Relaxed structures: Pnma SrNbO3(010) on Fm-3m Cu(100)

1 cell of SrNbO3(010) on 5 of Cu(100), with [001] along [01-3]; the film is strained by −0.6% and −0.7% in the plane and +0.5% along its normal. The learned potential PET-MAD placed the film on the substrate, for up to three pairs of terminations. DFT then relaxed up to 6 Å on each side of the interface, with the rest of the substrate held and the rest of the film rigid, and the same atoms of each slab alone.

The interface (35 Cu, 6 Nb, 18 O and 6 Sr atoms), relaxed in r2SCAN+rVV10:
65
Lattice="2.5239 5.0479 0 -5.0479 2.5239 0 0 0 36" pbc="T T F"
Cu -2.524 2.523 6.57
Cu 0 2.523 6.57
Cu -2.524 5.047 6.57
Cu 0 5.047 6.57
Cu -2.524 7.57 6.57
Cu -1.263 1.261 8.288
Cu -3.787 3.784 8.288
Cu -1.263 3.784 8.288
Cu 1.261 3.784 8.288
Cu -1.263 6.308 8.288
Cu 0.001 0.001 10.066
Cu -2.523 2.525 10.066
Cu 0.001 2.525 10.066
Cu -2.523 5.049 10.066
Cu 0.001 5.049 10.066
Cu -1.262 1.262 11.82
Cu -3.786 3.786 11.82
Cu -1.262 3.786 11.82
Cu 1.262 3.786 11.82
Cu -1.262 6.31 11.82
Cu -2.511 2.528 13.627
Cu 0.002 2.539 13.603
Cu -2.541 5.055 13.605
Cu 0.017 5.057 13.579
Cu -2.519 7.556 13.583
Cu -3.836 3.793 15.344
Cu -1.211 3.851 15.342
Cu -1.223 1.216 15.368
Cu 1.28 3.824 15.447
Cu -1.274 6.283 15.372
Cu -2.477 2.559 16.885
Cu -0.04 2.574 17.116
Cu -2.602 4.966 17.127
Cu 0.018 5.137 17.25
Cu -2.406 7.509 17.264
Nb -2.694 2.457 19.357
Nb 1.066 3.663 19.352
O 0.25 5.517 19.358
O -2.157 7.029 19.359
O -0.81 2.952 19.82
O -3.247 4.336 19.793
Sr -0.171 1.118 21.318
Sr -1.413 4.936 21.32
O -2.823 2.183 21.448
O 1.179 3.86 21.432
O -0.869 3.21 23.309
O -3.513 4.227 23.314
Nb -2.694 2.393 23.413
Nb 1.091 3.654 23.41
O 0.635 5.61 23.599
O -2.011 6.634 23.605
Sr -0.1 1.086 25.398
Sr -1.357 4.887 25.399
O -2.639 2.58 25.451
O 0.97 3.501 25.45
O 0.705 5.643 27.297
O -1.992 6.564 27.296
Nb -2.711 2.41 27.479
Nb 1.069 3.661 27.478
O -0.902 3.292 27.618
O -3.595 4.21 27.615
Sr -0.344 1.131 29.351
Sr -1.535 5.056 29.353
O -2.749 2.13 29.476
O 1.262 3.854 29.475

The strained slab of Pnma SrNbO3(010) alone (6 Nb, 18 O and 6 Sr atoms), relaxed in r2SCAN+rVV10:
30
Lattice="2.5239 5.0479 0 -5.0479 2.5239 0 0 0 24" pbc="T T F"
O 0.453 5.578 6.934
O -2.069 6.844 6.931
Nb -2.709 2.412 7.038
Nb 1.091 3.701 7.038
O -0.807 3.058 7.062
O -3.332 4.316 7.059
Sr -0.184 1.17 8.826
Sr -1.45 4.949 8.826
O -2.74 2.302 8.973
O 1.162 3.785 8.973
O -0.874 3.29 10.873
O -3.561 4.224 10.877
Nb -2.679 2.419 10.991
Nb 1.099 3.668 10.991
O 0.702 5.646 11.1
O -1.977 6.598 11.104
Sr -0.086 1.103 12.968
O -2.625 2.596 13.021
O 0.984 3.517 13.02
Sr -1.344 4.904 12.969
O 0.719 5.66 14.866
O -1.978 6.58 14.866
Nb -2.697 2.427 15.049
Nb 1.083 3.678 15.048
O -0.888 3.309 15.188
O -3.582 4.226 15.185
Sr -0.33 1.148 16.921
Sr -1.522 5.072 16.922
O -2.736 2.146 17.046
O 1.276 3.87 17.045

The interface (35 Cu, 6 Nb, 18 O and 6 Sr atoms), relaxed in r2SCAN+rVV10:
65
Lattice="2.5239 5.0479 0 -5.0479 2.5239 0 0 0 38.4" pbc="T T F"
Cu -2.524 2.523 7.428
Cu 0 2.523 7.428
Cu -2.524 5.047 7.428
Cu 0 5.047 7.428
Cu -2.524 7.57 7.428
Cu -1.263 1.261 9.146
Cu -3.787 3.784 9.146
Cu -1.263 3.784 9.146
Cu 1.261 3.784 9.146
Cu -1.263 6.308 9.146
Cu 0.001 0.001 10.924
Cu -2.523 2.525 10.924
Cu 0.001 2.525 10.924
Cu -2.523 5.049 10.924
Cu 0.001 5.049 10.924
Cu -1.262 1.262 12.678
Cu -3.786 3.786 12.678
Cu -1.262 3.786 12.678
Cu 1.262 3.786 12.678
Cu -1.262 6.31 12.678
Cu -5.046 2.523 14.463
Cu -2.527 2.526 14.464
Cu 0.002 2.525 14.459
Cu -2.526 5.044 14.457
Cu 0.001 5.042 14.466
Cu -1.249 1.263 16.213
Cu -3.787 3.793 16.249
Cu -1.269 3.785 16.238
Cu 1.268 3.769 16.239
Cu -1.277 6.305 16.221
Cu -2.53 2.502 17.942
Cu 0.009 5.061 17.922
Cu -0.006 2.524 17.998
Cu -2.515 5.043 18.039
Cu 2.514 5.04 17.99
Sr -3.459 3.105 20.767
Sr 0.335 4.31 20.779
O -0.593 2.017 21.093
O -2.183 5.229 21.087
O 2.1 4.845 22.828
O -0.274 6.405 22.812
Nb -0.83 1.781 22.933
Nb -2.105 5.54 22.931
O -1.262 3.722 23.243
O -3.918 4.725 23.261
O -0.94 1.581 25
Sr -3.272 2.982 24.992
Sr 0.515 4.244 24.992
O -1.998 5.742 25
O -1.186 3.733 26.923
O -3.88 4.655 26.916
Nb -0.812 1.747 27.023
Nb -2.067 5.545 27.023
O 2.08 4.821 27.113
O -0.269 6.438 27.121
O -0.763 1.84 29.039
O -2.121 5.449 29.04
Sr -3.372 3.028 29.154
Sr 0.42 4.3 29.153
Nb -0.826 1.781 30.986
O 2.329 4.923 30.963
Nb -2.101 5.545 30.986
O -0.198 6.179 30.96
O 1.06 2.408 31.06
O -1.47 3.657 31.054

The strained slab of Pnma SrNbO3(010) alone (6 Nb, 18 O and 6 Sr atoms), relaxed in r2SCAN+rVV10:
30
Lattice="2.5239 5.0479 0 -5.0479 2.5239 0 0 0 24" pbc="T T F"
O -0.649 1.925 6.964
Sr -3.421 3.138 7.018
Sr 0.297 4.261 7.019
O -2.123 5.297 6.964
O -2.817 1.421 8.82
O 2.032 4.808 8.823
Nb -0.831 1.753 8.932
Nb -2.09 5.544 8.932
O -1.164 3.743 9.098
O -3.882 4.617 9.101
O -0.912 1.615 10.976
Sr -3.271 2.98 11.018
Sr 0.512 4.233 11.018
O -2.021 5.69 10.976
O -1.188 3.727 12.91
O -3.882 4.648 12.903
Nb -0.814 1.741 13.01
Nb -2.069 5.539 13.011
O 2.078 4.814 13.101
O -0.271 6.432 13.108
O -0.765 1.834 15.026
O -2.123 5.442 15.027
Sr -3.374 3.022 15.141
Sr 0.419 4.294 15.14
O 2.327 4.917 16.95
O -0.199 6.173 16.947
Nb -0.828 1.775 16.973
O 1.058 2.401 17.047
O -1.472 3.651 17.041
Nb -2.103 5.539 16.973
